Relaxed structures from a DFT study of these cases:
- a 2-atom Cu cluster on Cu(100)
- a single Cu adatom on Cu(100)
- a 3-atom Cu cluster on Cu(100)
- a 4-atom Cu cluster on Cu(100)
- a 5-atom Cu cluster on Cu(100)
- a 6-atom Cu cluster on Cu(100)

They can include metastable forms and reference structures, such as a clean host or a free molecule. Learned potentials proposed many of the starting structures, and made any amorphous part.

A clean slab (Cu80), relaxed in r2SCAN+rVV10 with the first 32 atoms held:
80
Lattice="10.0709 0 0 0 10.0709 0 0 0 25.6" pbc="T T F"
Cu 0 0 2
Cu 2.518 0 2
Cu 5.035 0 2
Cu 7.553 0 2
Cu 0 2.518 2
Cu 2.518 2.518 2
Cu 5.035 2.518 2
Cu 7.553 2.518 2
Cu 0 5.035 2
Cu 2.518 5.035 2
Cu 5.035 5.035 2
Cu 7.553 5.035 2
Cu 0 7.553 2
Cu 2.518 7.553 2
Cu 5.035 7.553 2
Cu 7.553 7.553 2
Cu 1.259 1.259 3.78
Cu 3.777 1.259 3.78
Cu 6.294 1.259 3.78
Cu 8.812 1.259 3.78
Cu 1.259 3.777 3.78
Cu 3.777 3.777 3.78
Cu 6.294 3.777 3.78
Cu 8.812 3.777 3.78
Cu 1.259 6.294 3.78
Cu 3.777 6.294 3.78
Cu 6.294 6.294 3.78
Cu 8.812 6.294 3.78
Cu 1.259 8.812 3.78
Cu 3.777 8.812 3.78
Cu 6.294 8.812 3.78
Cu 8.812 8.812 3.78
Cu 0 0 5.567
Cu 2.518 0 5.567
Cu 5.035 0 5.567
Cu 7.553 0 5.567
Cu 0 2.518 5.567
Cu 2.518 2.518 5.567
Cu 5.035 2.518 5.567
Cu 7.553 2.518 5.567
Cu 0 5.035 5.567
Cu 2.518 5.035 5.567
Cu 5.035 5.035 5.567
Cu 7.553 5.035 5.567
Cu 0 7.553 5.567
Cu 2.518 7.553 5.567
Cu 5.035 7.553 5.567
Cu 7.553 7.553 5.567
Cu 1.259 1.259 7.356
Cu 3.777 1.259 7.356
Cu 6.294 1.259 7.356
Cu 8.812 1.259 7.356
Cu 1.259 3.777 7.356
Cu 3.777 3.777 7.356
Cu 6.294 3.777 7.356
Cu 8.812 3.777 7.356
Cu 1.259 6.294 7.356
Cu 3.777 6.294 7.356
Cu 6.294 6.294 7.356
Cu 8.812 6.294 7.356
Cu 1.259 8.812 7.356
Cu 3.777 8.812 7.356
Cu 6.294 8.812 7.356
Cu 8.812 8.812 7.356
Cu 0 0 9.084
Cu 2.518 0 9.084
Cu 5.035 0 9.084
Cu 7.553 0 9.084
Cu 0 2.518 9.084
Cu 2.518 2.518 9.084
Cu 5.035 2.518 9.084
Cu 7.553 2.518 9.084
Cu 0 5.035 9.084
Cu 2.518 5.035 9.084
Cu 5.035 5.035 9.084
Cu 7.553 5.035 9.084
Cu 0 7.553 9.084
Cu 2.518 7.553 9.084
Cu 5.035 7.553 9.084
Cu 7.553 7.553 9.084

A slab (Cu81), relaxed in r2SCAN+rVV10 with the first 32 atoms held:
81
Lattice="10.0709 0 0 0 10.0709 0 0 0 25.6" pbc="T T F"
Cu 0 0 2
Cu 2.518 0 2
Cu 5.035 0 2
Cu 7.553 0 2
Cu 0 2.518 2
Cu 2.518 2.518 2
Cu 5.035 2.518 2
Cu 7.553 2.518 2
Cu 0 5.035 2
Cu 2.518 5.035 2
Cu 5.035 5.035 2
Cu 7.553 5.035 2
Cu 0 7.553 2
Cu 2.518 7.553 2
Cu 5.035 7.553 2
Cu 7.553 7.553 2
Cu 1.259 1.259 3.78
Cu 3.777 1.259 3.78
Cu 6.294 1.259 3.78
Cu 8.812 1.259 3.78
Cu 1.259 3.777 3.78
Cu 3.777 3.777 3.78
Cu 6.294 3.777 3.78
Cu 8.812 3.777 3.78
Cu 1.259 6.294 3.78
Cu 3.777 6.294 3.78
Cu 6.294 6.294 3.78
Cu 8.812 6.294 3.78
Cu 1.259 8.812 3.78
Cu 3.777 8.812 3.78
Cu 6.294 8.812 3.78
Cu 8.812 8.812 3.78
Cu 2.52 0.002 5.567
Cu 10.069 0.002 5.567
Cu 0.002 2.517 5.563
Cu 2.516 2.517 5.563
Cu 5.033 2.515 5.568
Cu 7.555 2.515 5.567
Cu 0.002 5.037 5.563
Cu 2.516 5.037 5.563
Cu 5.033 5.038 5.568
Cu 7.556 5.038 5.568
Cu 2.52 7.552 5.567
Cu 5.035 7.555 5.563
Cu 7.554 7.555 5.563
Cu 10.069 7.552 5.567
Cu 5.035 10.069 5.563
Cu 7.554 10.069 5.563
Cu 6.294 3.777 7.341
Cu 1.259 1.258 7.354
Cu 3.78 1.263 7.359
Cu 6.294 1.26 7.351
Cu 8.808 1.263 7.359
Cu 1.259 3.777 7.351
Cu 3.777 3.777 7.351
Cu 8.811 3.777 7.351
Cu 1.259 6.295 7.354
Cu 3.78 6.291 7.359
Cu 6.295 6.294 7.351
Cu 8.808 6.291 7.359
Cu 1.259 8.812 7.355
Cu 3.776 8.812 7.354
Cu 6.294 8.812 7.351
Cu 8.813 8.812 7.353
Cu -0.001 0.001 9.083
Cu 2.519 0.001 9.084
Cu 0.006 2.518 9.082
Cu 2.512 2.518 9.082
Cu 5.014 2.496 9.109
Cu 7.575 2.496 9.109
Cu 0.006 5.035 9.082
Cu 2.512 5.035 9.083
Cu 5.014 5.057 9.109
Cu 7.575 5.057 9.109
Cu -0.001 7.552 9.083
Cu 2.519 7.552 9.084
Cu 5.036 7.559 9.082
Cu 7.553 7.559 9.082
Cu 5.036 10.065 9.082
Cu 7.553 10.065 9.082
Cu 6.294 3.777 10.652

A clean slab (Cu80), relaxed in RPBE with the first 32 atoms held:
80
Lattice="10.3891 0 0 0 10.3891 0 0 0 26.409" pbc="T T F"
Cu 0 0 2.063
Cu 2.597 0 2.063
Cu 5.195 0 2.063
Cu 7.792 0 2.063
Cu 0 2.597 2.063
Cu 2.597 2.597 2.063
Cu 5.195 2.597 2.063
Cu 7.792 2.597 2.063
Cu 0 5.195 2.063
Cu 2.597 5.195 2.063
Cu 5.195 5.195 2.063
Cu 7.792 5.195 2.063
Cu 0 7.792 2.063
Cu 2.597 7.792 2.063
Cu 5.195 7.792 2.063
Cu 7.792 7.792 2.063
Cu 1.299 1.299 3.9
Cu 3.896 1.299 3.9
Cu 6.493 1.299 3.9
Cu 9.091 1.299 3.9
Cu 1.299 3.896 3.9
Cu 3.896 3.896 3.9
Cu 6.493 3.896 3.9
Cu 9.091 3.896 3.9
Cu 1.299 6.493 3.9
Cu 3.896 6.493 3.9
Cu 6.493 6.493 3.9
Cu 9.091 6.493 3.9
Cu 1.299 9.091 3.9
Cu 3.896 9.091 3.9
Cu 6.493 9.091 3.9
Cu 9.091 9.091 3.9
Cu 0 0 5.74
Cu 2.597 0 5.74
Cu 5.195 0 5.74
Cu 7.792 0 5.74
Cu 0 2.597 5.74
Cu 2.597 2.597 5.74
Cu 5.195 2.597 5.74
Cu 7.792 2.597 5.74
Cu 0 5.195 5.74
Cu 2.597 5.195 5.74
Cu 5.195 5.195 5.74
Cu 7.792 5.195 5.74
Cu 0 7.792 5.74
Cu 2.597 7.792 5.74
Cu 5.195 7.792 5.74
Cu 7.792 7.792 5.74
Cu 1.299 1.299 7.584
Cu 3.896 1.299 7.584
Cu 6.493 1.299 7.584
Cu 9.091 1.299 7.584
Cu 1.299 3.896 7.584
Cu 3.896 3.896 7.584
Cu 6.493 3.896 7.584
Cu 9.091 3.896 7.584
Cu 1.299 6.493 7.584
Cu 3.896 6.493 7.584
Cu 6.493 6.493 7.584
Cu 9.091 6.493 7.584
Cu 1.299 9.091 7.584
Cu 3.896 9.091 7.584
Cu 6.493 9.091 7.584
Cu 9.091 9.091 7.584
Cu 0 0 9.36
Cu 2.597 0 9.36
Cu 5.195 0 9.36
Cu 7.792 0 9.36
Cu 0 2.597 9.36
Cu 2.597 2.597 9.36
Cu 5.195 2.597 9.36
Cu 7.792 2.597 9.36
Cu 0 5.195 9.36
Cu 2.597 5.195 9.36
Cu 5.195 5.195 9.36
Cu 7.792 5.195 9.36
Cu 0 7.792 9.36
Cu 2.597 7.792 9.36
Cu 5.195 7.792 9.36
Cu 7.792 7.792 9.36

A slab (Cu81), relaxed in RPBE with the first 32 atoms held:
81
Lattice="10.3891 0 0 0 10.3891 0 0 0 26.409" pbc="T T F"
Cu 0 0 2.063
Cu 2.598 0 2.063
Cu 5.194 0 2.063
Cu 7.792 0 2.063
Cu 0 2.598 2.063
Cu 2.598 2.598 2.063
Cu 5.194 2.598 2.063
Cu 7.792 2.598 2.063
Cu 0 5.194 2.063
Cu 2.598 5.194 2.063
Cu 5.194 5.194 2.063
Cu 7.792 5.194 2.063
Cu 0 7.792 2.063
Cu 2.598 7.792 2.063
Cu 5.194 7.792 2.063
Cu 7.792 7.792 2.063
Cu 1.299 1.299 3.9
Cu 3.896 1.299 3.9
Cu 6.493 1.299 3.9
Cu 9.091 1.299 3.9
Cu 1.299 3.896 3.9
Cu 3.896 3.896 3.9
Cu 6.493 3.896 3.9
Cu 9.091 3.896 3.9
Cu 1.299 6.493 3.9
Cu 3.896 6.493 3.9
Cu 6.493 6.493 3.9
Cu 9.091 6.493 3.9
Cu 1.299 9.091 3.9
Cu 3.896 9.091 3.9
Cu 6.493 9.091 3.9
Cu 9.091 9.091 3.9
Cu 2.599 0.002 5.74
Cu 10.387 0.002 5.74
Cu 0.002 2.596 5.736
Cu 2.596 2.597 5.736
Cu 5.192 2.595 5.741
Cu 7.794 2.595 5.741
Cu 0.002 5.196 5.736
Cu 2.596 5.196 5.736
Cu 5.192 5.197 5.741
Cu 7.794 5.197 5.741
Cu 2.599 7.79 5.74
Cu 5.194 7.793 5.736
Cu 7.793 7.793 5.736
Cu 10.387 7.79 5.74
Cu 5.194 10.388 5.736
Cu 7.793 10.388 5.736
Cu 1.299 1.298 7.582
Cu 3.9 1.303 7.587
Cu 6.493 1.3 7.579
Cu 9.087 1.303 7.587
Cu 1.299 3.896 7.579
Cu 3.897 3.896 7.579
Cu 6.493 3.896 7.569
Cu 9.09 3.896 7.579
Cu 1.299 6.494 7.582
Cu 3.9 6.489 7.587
Cu 6.493 6.493 7.579
Cu 9.087 6.489 7.587
Cu 1.299 9.091 7.583
Cu 3.895 9.091 7.582
Cu 6.493 9.091 7.579
Cu 9.092 9.091 7.582
Cu -0.001 0.001 9.359
Cu 2.599 0.001 9.359
Cu 0.006 2.598 9.358
Cu 2.591 2.598 9.358
Cu 5.172 2.575 9.385
Cu 7.814 2.575 9.385
Cu 0.006 5.194 9.358
Cu 2.592 5.194 9.358
Cu 5.173 5.217 9.385
Cu 7.814 5.217 9.385
Cu -0.001 7.791 9.359
Cu 2.598 7.791 9.359
Cu 5.195 7.798 9.358
Cu 7.792 7.798 9.358
Cu 5.195 10.383 9.358
Cu 7.792 10.383 9.358
Cu 6.493 3.896 10.977

A clean slab (Cu80), relaxed in PBEsol with the first 32 atoms held:
80
Lattice="10.08 0 0 0 10.08 0 0 0 25.623" pbc="T T F"
Cu 0 0 2.002
Cu 2.52 0 2.002
Cu 5.04 0 2.002
Cu 7.56 0 2.002
Cu 0 2.52 2.002
Cu 2.52 2.52 2.002
Cu 5.04 2.52 2.002
Cu 7.56 2.52 2.002
Cu 0 5.04 2.002
Cu 2.52 5.04 2.002
Cu 5.04 5.04 2.002
Cu 7.56 5.04 2.002
Cu 0 7.56 2.002
Cu 2.52 7.56 2.002
Cu 5.04 7.56 2.002
Cu 7.56 7.56 2.002
Cu 1.26 1.26 3.784
Cu 3.78 1.26 3.784
Cu 6.3 1.26 3.784
Cu 8.82 1.26 3.784
Cu 1.26 3.78 3.784
Cu 3.78 3.78 3.784
Cu 6.3 3.78 3.784
Cu 8.82 3.78 3.784
Cu 1.26 6.3 3.784
Cu 3.78 6.3 3.784
Cu 6.3 6.3 3.784
Cu 8.82 6.3 3.784
Cu 1.26 8.82 3.784
Cu 3.78 8.82 3.784
Cu 6.3 8.82 3.784
Cu 8.82 8.82 3.784
Cu 0 0 5.57
Cu 2.52 0 5.57
Cu 5.04 0 5.57
Cu 7.56 0 5.57
Cu 0 2.52 5.57
Cu 2.52 2.52 5.57
Cu 5.04 2.52 5.57
Cu 7.56 2.52 5.57
Cu 0 5.04 5.57
Cu 2.52 5.04 5.57
Cu 5.04 5.04 5.57
Cu 7.56 5.04 5.57
Cu 0 7.56 5.57
Cu 2.52 7.56 5.57
Cu 5.04 7.56 5.57
Cu 7.56 7.56 5.57
Cu 1.26 1.26 7.359
Cu 3.78 1.26 7.359
Cu 6.3 1.26 7.359
Cu 8.82 1.26 7.359
Cu 1.26 3.78 7.359
Cu 3.78 3.78 7.359
Cu 6.3 3.78 7.359
Cu 8.82 3.78 7.359
Cu 1.26 6.3 7.359
Cu 3.78 6.3 7.359
Cu 6.3 6.3 7.359
Cu 8.82 6.3 7.359
Cu 1.26 8.82 7.359
Cu 3.78 8.82 7.359
Cu 6.3 8.82 7.359
Cu 8.82 8.82 7.359
Cu 0 0 9.085
Cu 2.52 0 9.085
Cu 5.04 0 9.085
Cu 7.56 0 9.085
Cu 0 2.52 9.085
Cu 2.52 2.52 9.085
Cu 5.04 2.52 9.085
Cu 7.56 2.52 9.085
Cu 0 5.04 9.085
Cu 2.52 5.04 9.085
Cu 5.04 5.04 9.085
Cu 7.56 5.04 9.085
Cu 0 7.56 9.085
Cu 2.52 7.56 9.085
Cu 5.04 7.56 9.085
Cu 7.56 7.56 9.085

A slab (Cu81), relaxed in PBEsol with the first 32 atoms held:
81
Lattice="10.08 0 0 0 10.08 0 0 0 25.623" pbc="T T F"
Cu 0 0 2.002
Cu 2.52 0 2.002
Cu 5.04 0 2.002
Cu 7.56 0 2.002
Cu 0 2.52 2.002
Cu 2.52 2.52 2.002
Cu 5.04 2.52 2.002
Cu 7.56 2.52 2.002
Cu 0 5.04 2.002
Cu 2.52 5.04 2.002
Cu 5.04 5.04 2.002
Cu 7.56 5.04 2.002
Cu 0 7.56 2.002
Cu 2.52 7.56 2.002
Cu 5.04 7.56 2.002
Cu 7.56 7.56 2.002
Cu 1.26 1.26 3.783
Cu 3.78 1.26 3.783
Cu 6.3 1.26 3.783
Cu 8.82 1.26 3.783
Cu 1.26 3.78 3.783
Cu 3.78 3.78 3.783
Cu 6.3 3.78 3.783
Cu 8.82 3.78 3.783
Cu 1.26 6.3 3.783
Cu 3.78 6.3 3.783
Cu 6.3 6.3 3.783
Cu 8.82 6.3 3.783
Cu 1.26 8.82 3.783
Cu 3.78 8.82 3.783
Cu 6.3 8.82 3.783
Cu 8.82 8.82 3.783
Cu 2.522 0.002 5.57
Cu 10.078 0.002 5.57
Cu 0.002 2.519 5.566
Cu 2.519 2.519 5.566
Cu 5.038 2.518 5.571
Cu 7.562 2.518 5.57
Cu 0.002 5.041 5.566
Cu 2.519 5.041 5.566
Cu 5.038 5.042 5.571
Cu 7.562 5.042 5.571
Cu 2.522 7.558 5.57
Cu 5.039 7.561 5.566
Cu 7.561 7.561 5.566
Cu 10.078 7.558 5.57
Cu 5.039 10.078 5.566
Cu 7.561 10.078 5.566
Cu 6.3 3.78 7.344
Cu 1.26 1.259 7.357
Cu 3.784 1.264 7.362
Cu 6.3 1.261 7.354
Cu 8.816 1.264 7.362
Cu 1.26 3.78 7.354
Cu 3.781 3.78 7.354
Cu 8.819 3.78 7.354
Cu 1.26 6.301 7.357
Cu 3.784 6.296 7.362
Cu 6.3 6.299 7.354
Cu 8.816 6.296 7.362
Cu 1.26 8.82 7.359
Cu 3.779 8.82 7.357
Cu 6.3 8.82 7.354
Cu 8.821 8.82 7.357
Cu -0.001 0.001 9.084
Cu 2.521 0.001 9.084
Cu 0.006 2.52 9.083
Cu 2.514 2.52 9.083
Cu 5.018 2.499 9.109
Cu 7.581 2.498 9.109
Cu 0.006 5.04 9.083
Cu 2.514 5.04 9.083
Cu 5.019 5.062 9.109
Cu 7.582 5.062 9.109
Cu -0.001 7.559 9.084
Cu 2.521 7.559 9.084
Cu 5.04 7.566 9.083
Cu 7.56 7.566 9.083
Cu 5.04 10.074 9.083
Cu 7.56 10.074 9.083
Cu 6.3 3.78 10.654

A slab (Cu82), relaxed in r2SCAN+rVV10 with the first 32 atoms held:
82
Lattice="10.0709 0 0 0 10.0709 0 0 0 25.6" pbc="T T F"
Cu 0 0 2
Cu 2.518 0 2
Cu 5.035 0 2
Cu 7.553 0 2
Cu 0 2.518 2
Cu 2.518 2.518 2
Cu 5.035 2.518 2
Cu 7.553 2.518 2
Cu 0 5.035 2
Cu 2.518 5.035 2
Cu 5.035 5.035 2
Cu 7.553 5.035 2
Cu 0 7.553 2
Cu 2.518 7.553 2
Cu 5.035 7.553 2
Cu 7.553 7.553 2
Cu 1.259 1.259 3.78
Cu 3.777 1.259 3.78
Cu 6.294 1.259 3.78
Cu 8.812 1.259 3.78
Cu 1.259 3.777 3.78
Cu 3.777 3.777 3.78
Cu 6.294 3.777 3.78
Cu 8.812 3.777 3.78
Cu 1.259 6.294 3.78
Cu 3.777 6.294 3.78
Cu 6.294 6.294 3.78
Cu 8.812 6.294 3.78
Cu 1.259 8.812 3.78
Cu 3.777 8.812 3.78
Cu 6.294 8.812 3.78
Cu 8.812 8.812 3.78
Cu 0 0 5.567
Cu 2.518 0 5.566
Cu 5.035 0 5.564
Cu 7.553 0 5.564
Cu 2.521 2.518 5.566
Cu 5.035 2.516 5.566
Cu 7.553 2.516 5.566
Cu 10.068 2.518 5.566
Cu -0.001 5.035 5.562
Cu 2.518 5.035 5.562
Cu 5.034 5.036 5.566
Cu 7.555 5.036 5.566
Cu 2.521 7.553 5.566
Cu 5.035 7.555 5.566
Cu 7.553 7.555 5.566
Cu 10.068 7.553 5.566
Cu 1.259 3.774 7.345
Cu 6.294 3.781 7.349
Cu 1.259 6.297 7.345
Cu 6.294 6.29 7.349
Cu 1.259 1.258 7.355
Cu 3.78 1.262 7.357
Cu 6.294 1.262 7.353
Cu 8.809 1.262 7.357
Cu 3.782 3.779 7.357
Cu 8.806 3.779 7.357
Cu 3.782 6.292 7.357
Cu 8.806 6.292 7.357
Cu 1.259 8.813 7.356
Cu 3.78 8.809 7.357
Cu 6.294 8.809 7.353
Cu 8.809 8.809 7.357
Cu 2.52 0 9.082
Cu 5.036 0 9.086
Cu 7.553 0 9.086
Cu 10.069 0 9.082
Cu 0.002 2.52 9.083
Cu 2.515 2.52 9.083
Cu 5.022 2.493 9.117
Cu 7.566 2.493 9.117
Cu 0.021 5.036 9.081
Cu 2.496 5.035 9.081
Cu 4.966 5.036 9.129
Cu 7.622 5.035 9.129
Cu 0.003 7.551 9.083
Cu 2.515 7.551 9.083
Cu 5.023 7.578 9.117
Cu 7.566 7.578 9.117
Cu 6.294 3.814 10.69
Cu 6.294 6.257 10.69

A slab (Cu82), relaxed in RPBE with the first 32 atoms held:
82
Lattice="10.3891 0 0 0 10.3891 0 0 0 26.409" pbc="T T F"
Cu 0 0 2.063
Cu 2.598 0 2.063
Cu 5.194 0 2.063
Cu 7.792 0 2.063
Cu 0 2.598 2.063
Cu 2.598 2.598 2.063
Cu 5.194 2.598 2.063
Cu 7.792 2.598 2.063
Cu 0 5.194 2.063
Cu 2.598 5.194 2.063
Cu 5.194 5.194 2.063
Cu 7.792 5.194 2.063
Cu 0 7.792 2.063
Cu 2.598 7.792 2.063
Cu 5.194 7.792 2.063
Cu 7.792 7.792 2.063
Cu 1.299 1.299 3.9
Cu 3.896 1.299 3.9
Cu 6.493 1.299 3.9
Cu 9.091 1.299 3.9
Cu 1.299 3.896 3.9
Cu 3.896 3.896 3.9
Cu 6.493 3.896 3.9
Cu 9.091 3.896 3.9
Cu 1.299 6.493 3.9
Cu 3.896 6.493 3.9
Cu 6.493 6.493 3.9
Cu 9.091 6.493 3.9
Cu 1.299 9.091 3.9
Cu 3.896 9.091 3.9
Cu 6.493 9.091 3.9
Cu 9.091 9.091 3.9
Cu 0 0 5.74
Cu 2.597 0 5.74
Cu 5.195 0 5.737
Cu 7.792 0 5.737
Cu 2.6 2.598 5.739
Cu 5.195 2.596 5.739
Cu 7.792 2.596 5.739
Cu 10.386 2.598 5.739
Cu -0.001 5.195 5.735
Cu 2.598 5.195 5.735
Cu 5.193 5.195 5.74
Cu 7.794 5.195 5.739
Cu 2.6 7.791 5.739
Cu 5.195 7.794 5.739
Cu 7.792 7.794 5.739
Cu 10.386 7.791 5.739
Cu 1.299 1.298 7.584
Cu 3.899 1.302 7.585
Cu 6.493 1.302 7.581
Cu 9.087 1.302 7.585
Cu 1.299 3.893 7.573
Cu 3.902 3.898 7.585
Cu 6.493 3.901 7.577
Cu 9.084 3.898 7.585
Cu 1.299 6.496 7.574
Cu 3.902 6.491 7.585
Cu 6.493 6.489 7.577
Cu 9.084 6.491 7.585
Cu 1.299 9.092 7.584
Cu 3.899 9.088 7.585
Cu 6.493 9.087 7.581
Cu 9.087 9.088 7.585
Cu 2.6 0 9.358
Cu 5.195 0 9.361
Cu 7.792 0 9.361
Cu 10.387 0 9.357
Cu 0.002 2.6 9.358
Cu 2.595 2.6 9.358
Cu 5.181 2.572 9.393
Cu 7.805 2.572 9.393
Cu 0.022 5.195 9.356
Cu 2.575 5.195 9.356
Cu 5.123 5.195 9.406
Cu 7.863 5.195 9.406
Cu 0.003 7.79 9.358
Cu 2.595 7.79 9.358
Cu 5.181 7.817 9.393
Cu 7.805 7.817 9.393
Cu 6.493 3.934 11.017
Cu 6.493 6.455 11.017

A slab (Cu82), relaxed in PBEsol with the first 32 atoms held:
82
Lattice="10.08 0 0 0 10.08 0 0 0 25.623" pbc="T T F"
Cu 0 0 2.002
Cu 2.52 0 2.002
Cu 5.04 0 2.002
Cu 7.56 0 2.002
Cu 0 2.52 2.002
Cu 2.52 2.52 2.002
Cu 5.04 2.52 2.002
Cu 7.56 2.52 2.002
Cu 0 5.04 2.002
Cu 2.52 5.04 2.002
Cu 5.04 5.04 2.002
Cu 7.56 5.04 2.002
Cu 0 7.56 2.002
Cu 2.52 7.56 2.002
Cu 5.04 7.56 2.002
Cu 7.56 7.56 2.002
Cu 1.26 1.26 3.783
Cu 3.78 1.26 3.783
Cu 6.3 1.26 3.783
Cu 8.82 1.26 3.783
Cu 1.26 3.78 3.783
Cu 3.78 3.78 3.783
Cu 6.3 3.78 3.783
Cu 8.82 3.78 3.783
Cu 1.26 6.3 3.783
Cu 3.78 6.3 3.783
Cu 6.3 6.3 3.783
Cu 8.82 6.3 3.783
Cu 1.26 8.82 3.783
Cu 3.78 8.82 3.783
Cu 6.3 8.82 3.783
Cu 8.82 8.82 3.783
Cu 0 0 5.57
Cu 2.52 0 5.569
Cu 5.04 0 5.567
Cu 7.56 0 5.567
Cu 2.523 2.521 5.569
Cu 5.04 2.518 5.569
Cu 7.56 2.518 5.569
Cu 10.077 2.521 5.569
Cu -0.001 5.04 5.565
Cu 2.521 5.04 5.565
Cu 5.038 5.04 5.569
Cu 7.562 5.04 5.569
Cu 2.523 7.559 5.569
Cu 5.04 7.562 5.569
Cu 7.56 7.562 5.569
Cu 10.077 7.559 5.569
Cu 1.26 3.777 7.349
Cu 1.26 6.303 7.349
Cu 1.26 1.259 7.359
Cu 3.783 1.263 7.361
Cu 6.3 1.263 7.356
Cu 8.817 1.263 7.36
Cu 3.786 3.782 7.36
Cu 6.3 3.784 7.353
Cu 8.814 3.782 7.36
Cu 3.786 6.298 7.36
Cu 6.3 6.296 7.353
Cu 8.814 6.298 7.36
Cu 1.26 8.821 7.359
Cu 3.783 8.817 7.361
Cu 6.3 8.817 7.356
Cu 8.817 8.817 7.36
Cu 2.523 0 9.083
Cu 5.041 0 9.086
Cu 7.56 0 9.086
Cu 10.078 0 9.083
Cu 0.002 2.522 9.084
Cu 2.518 2.522 9.084
Cu 5.027 2.495 9.117
Cu 7.573 2.496 9.117
Cu 0.021 5.04 9.082
Cu 2.499 5.04 9.082
Cu 4.97 5.04 9.13
Cu 7.629 5.04 9.13
Cu 0.002 7.558 9.084
Cu 2.518 7.558 9.084
Cu 5.027 7.585 9.117
Cu 7.573 7.585 9.117
Cu 6.3 3.817 10.692
Cu 6.3 6.263 10.692

A slab (Cu83), relaxed in r2SCAN+rVV10 with the first 32 atoms held:
83
Lattice="10.0709 0 0 0 10.0709 0 0 0 25.6" pbc="T T F"
Cu 0 0 2
Cu 2.518 0 2
Cu 5.035 0 2
Cu 7.553 0 2
Cu 0 2.518 2
Cu 2.518 2.518 2
Cu 5.035 2.518 2
Cu 7.553 2.518 2
Cu 0 5.035 2
Cu 2.518 5.035 2
Cu 5.035 5.035 2
Cu 7.553 5.035 2
Cu 0 7.553 2
Cu 2.518 7.553 2
Cu 5.035 7.553 2
Cu 7.553 7.553 2
Cu 1.259 1.259 3.78
Cu 3.777 1.259 3.78
Cu 6.294 1.259 3.78
Cu 8.812 1.259 3.78
Cu 1.259 3.777 3.78
Cu 3.777 3.777 3.78
Cu 6.294 3.777 3.78
Cu 8.812 3.777 3.78
Cu 1.259 6.294 3.78
Cu 3.777 6.294 3.78
Cu 6.294 6.294 3.78
Cu 8.812 6.294 3.78
Cu 1.259 8.812 3.78
Cu 3.777 8.812 3.78
Cu 6.294 8.812 3.78
Cu 8.812 8.812 3.78
Cu 5.035 0.001 5.565
Cu 7.553 0.001 5.565
Cu 2.519 2.52 5.565
Cu 5.037 2.52 5.566
Cu 7.552 2.52 5.566
Cu 10.07 2.52 5.565
Cu 2.519 5.033 5.566
Cu 5.037 5.034 5.567
Cu 7.552 5.034 5.566
Cu 10.07 5.033 5.566
Cu 2.521 7.554 5.563
Cu 5.035 7.552 5.565
Cu 7.553 7.552 5.565
Cu 10.068 7.554 5.563
Cu 2.521 10.07 5.563
Cu 10.068 10.07 5.563
Cu 1.259 1.262 7.346
Cu 6.295 1.256 7.348
Cu 1.259 6.292 7.347
Cu 6.294 6.298 7.348
Cu 1.259 8.812 7.339
Cu 6.294 8.812 7.348
Cu 3.782 1.259 7.354
Cu 8.807 1.259 7.353
Cu 1.259 3.777 7.356
Cu 3.787 3.777 7.365
Cu 6.295 3.777 7.357
Cu 8.802 3.777 7.365
Cu 3.781 6.294 7.354
Cu 8.807 6.294 7.354
Cu 3.786 8.812 7.359
Cu 8.802 8.812 7.359
Cu 4.976 0.005 9.126
Cu 7.612 0.005 9.126
Cu 0.001 2.517 9.081
Cu 2.518 2.516 9.081
Cu 5.026 2.534 9.126
Cu 7.564 2.534 9.127
Cu 0 5.037 9.081
Cu 2.517 5.037 9.081
Cu 5.026 5.02 9.126
Cu 7.563 5.019 9.127
Cu 4.976 7.548 9.126
Cu 7.612 7.548 9.126
Cu 0.017 7.556 9.078
Cu 2.501 7.556 9.078
Cu 0.017 10.069 9.078
Cu 2.501 10.068 9.078
Cu 6.294 1.203 10.709
Cu 6.294 6.351 10.709
Cu 6.294 8.812 10.712

A slab (Cu83), relaxed in r2SCAN+rVV10 with the first 32 atoms held:
83
Lattice="10.0709 0 0 0 10.0709 0 0 0 25.6" pbc="T T F"
Cu 0 0 2
Cu 2.518 0 2
Cu 5.035 0 2
Cu 7.553 0 2
Cu 0 2.518 2
Cu 2.518 2.518 2
Cu 5.035 2.518 2
Cu 7.553 2.518 2
Cu 0 5.035 2
Cu 2.518 5.035 2
Cu 5.035 5.035 2
Cu 7.553 5.035 2
Cu 0 7.553 2
Cu 2.518 7.553 2
Cu 5.035 7.553 2
Cu 7.553 7.553 2
Cu 1.259 1.259 3.78
Cu 3.777 1.259 3.78
Cu 6.294 1.259 3.78
Cu 8.812 1.259 3.78
Cu 1.259 3.777 3.78
Cu 3.777 3.777 3.78
Cu 6.294 3.777 3.78
Cu 8.812 3.777 3.78
Cu 1.259 6.294 3.78
Cu 3.777 6.294 3.78
Cu 6.294 6.294 3.78
Cu 8.812 6.294 3.78
Cu 1.259 8.812 3.78
Cu 3.777 8.812 3.78
Cu 6.294 8.812 3.78
Cu 8.812 8.812 3.78
Cu 0.003 0 5.564
Cu 2.517 -0.001 5.569
Cu 5.036 0.002 5.566
Cu 7.553 0.001 5.562
Cu 0 2.518 5.569
Cu 2.52 2.518 5.565
Cu 5.034 2.517 5.567
Cu 7.551 2.514 5.565
Cu 0.003 5.035 5.563
Cu 2.518 5.035 5.562
Cu 5.031 5.034 5.565
Cu 7.553 5.035 5.564
Cu 0.001 7.554 5.562
Cu 2.518 7.556 5.564
Cu 5.036 7.553 5.569
Cu 7.552 7.556 5.563
Cu 1.256 3.774 7.35
Cu 6.294 3.776 7.349
Cu 8.807 3.775 7.345
Cu 1.257 6.294 7.349
Cu 6.293 6.29 7.346
Cu 8.814 6.296 7.342
Cu 6.292 8.809 7.35
Cu 8.811 8.811 7.349
Cu 1.254 1.264 7.362
Cu 3.778 1.26 7.356
Cu 6.297 1.262 7.357
Cu 8.813 1.261 7.354
Cu 3.78 3.779 7.357
Cu 3.779 6.295 7.354
Cu 1.261 8.815 7.356
Cu 3.782 8.807 7.363
Cu 2.519 0.001 9.082
Cu 5.038 0.001 9.088
Cu 7.554 2.449 9.132
Cu 0.016 2.514 9.125
Cu 2.519 2.52 9.088
Cu 5.018 2.5 9.116
Cu 0.032 5.05 9.11
Cu 2.5 5.035 9.085
Cu 4.966 5.036 9.132
Cu 7.59 5.072 9.088
Cu 2.517 7.549 9.082
Cu 0.003 7.556 9.08
Cu 5.032 7.569 9.125
Cu 7.567 7.585 9.11
Cu 7.553 10.054 9.085
Cu 10.067 10.07 9.082
Cu 6.326 3.808 10.706
Cu 8.77 3.805 10.707
Cu 6.322 6.252 10.707
